Relaxed point defects in Li2La2Ge3 (Cmcm)

Each is one defect in a periodic cell, named by the atoms that it adds and removes. Nearby atoms may have rearranged, and its site needn't be the most stable one. Unless it was free, the lattice is the bulk crystal's, which may come from another functional.

One La vacancy (Ge24La15Li16), relaxed in r2SCAN:
55
Lattice="-9.0953 0 7.0367 -9.0953 0 -7.0367 -25.0121 -9.5168 0" pbc="T T T"
Li -25.015 -5.941 -6.585
La -31.84 -8.527 -5.277
Ge -22.747 -5.325 -5.277
Li -25.015 -5.941 -3.97
Ge -13.657 -1.099 -4.037
Ge -9.111 -1.138 -4.02
Li -17.742 -3.565 -3.418
Li -14.071 -3.578 -3.395
Ge -29.561 -8.376 -3.009
Ge -34.109 -8.348 -3.027
Li -22.724 -3.557 -3.015
Ge -25.015 -4.207 -1.918
La -31.837 -6.427 -1.79
Ge -20.476 -4.18 -1.754
La -15.923 -0.991 -1.758
La -11.371 -1.011 -1.763
La -6.828 -0.991 -1.761
La -27.29 -6.409 -1.719
La -22.742 -6.427 -1.728
Ge -15.92 -4.207 -1.601
Ge -38.657 -8.376 -0.509
Ge -29.557 -8.355 -0.511
Ge -34.128 -8.34 -0.517
Ge -25.014 -8.348 -0.492
Li -13.629 -3.557 -0.503
Li -18.213 -3.547 -0.51
Li -26.837 -3.565 -0.101
Li -23.166 -3.578 -0.123
Li -29.599 -5.939 0.433
Li -20.434 -5.941 0.435
Li -25.011 -5.704 0.49
Ge -18.206 -1.138 0.502
Ge -13.622 -1.143 0.505
Ge -9.106 -1.086 0.517
Ge -4.561 -1.099 0.518
La -31.845 -8.572 1.759
La -36.385 -8.51 1.759
La -27.284 -8.521 1.759
Ge -27.379 -5.436 1.759
Ge -22.648 -5.446 1.759
Ge -18.188 -5.309 1.759
La -20.503 -3.086 1.759
La -15.921 -3.077 1.759
La -11.334 -3.097 1.759
Li -25.011 -5.704 3.028
Ge -13.622 -1.143 3.013
Ge -9.106 -1.086 3.001
Li -29.599 -5.939 3.086
Li -20.434 -5.941 3.083
Ge -29.557 -8.355 4.029
Ge -34.128 -8.34 4.036
Li -18.213 -3.547 4.028
La -27.29 -6.409 5.238
Ge -20.476 -4.18 5.272
La -11.371 -1.011 5.282
